Relaxed point defects in YB2 (P6/mmm)

Each is one defect in a periodic cell, named by the atoms that it adds and removes. Nearby atoms may have rearranged, and its site needn't be the most stable one. Unless it was free, the lattice is the bulk crystal's, which may come from another functional.

Ti in place of one Y atom (B36TiY17), relaxed in r2SCAN:
54
Lattice="4.9484 -2.857 -7.7318 0 5.7139 -7.7318 4.9484 2.857 7.7318" pbc="T T T"
Y 4.948 2.857 -11.581
B 4.948 0.952 -9.65
B 3.293 1.901 -9.66
B 6.604 1.901 -9.66
B 3.298 3.81 -9.65
B 6.598 3.81 -9.65
B 4.948 4.768 -9.66
B 4.948 -1.009 -9.617
B 1.601 4.79 -9.617
B 8.296 4.79 -9.617
Y 3.315 -0.027 -7.732
Y 1.634 2.884 -7.732
Y 4.948 2.857 -7.731
B 4.948 -1.008 -5.845
B 4.948 0.952 -5.808
B 3.294 1.902 -5.804
B 6.603 1.902 -5.804
B 3.299 3.809 -5.808
B 6.598 3.809 -5.808
B 1.601 4.789 -5.845
B 4.948 4.767 -5.804
B 8.295 4.789 -5.845
Y 3.295 -0.007 -3.866
Y 6.602 -0.007 -3.866
Y 1.642 2.857 -3.866
Y 4.948 2.857 -3.866
Y 8.255 2.857 -3.866
Y 3.295 5.72 -3.866
Y 6.602 5.72 -3.866
B 1.601 0.925 -1.887
B 4.948 0.946 -1.928
B 8.295 0.925 -1.887
B 3.299 1.904 -1.924
B 6.598 1.904 -1.924
B 3.294 3.812 -1.928
B 6.603 3.812 -1.928
B 4.948 4.762 -1.924
B 4.948 6.722 -1.887
Ti 0 0 0
Y 3.268 0 0
Y 6.629 0 0
Y 1.634 2.83 0
Y 4.948 2.857 -0.001
Y 3.315 5.741 0
B 1.601 0.924 1.886
B 4.948 0.946 1.928
B 8.296 0.924 1.886
B 3.298 1.904 1.918
B 6.598 1.904 1.918
B 3.293 3.813 1.928
B 6.604 3.813 1.928
B 4.948 4.762 1.918
B 4.948 6.722 1.886
Y 4.948 2.857 3.849
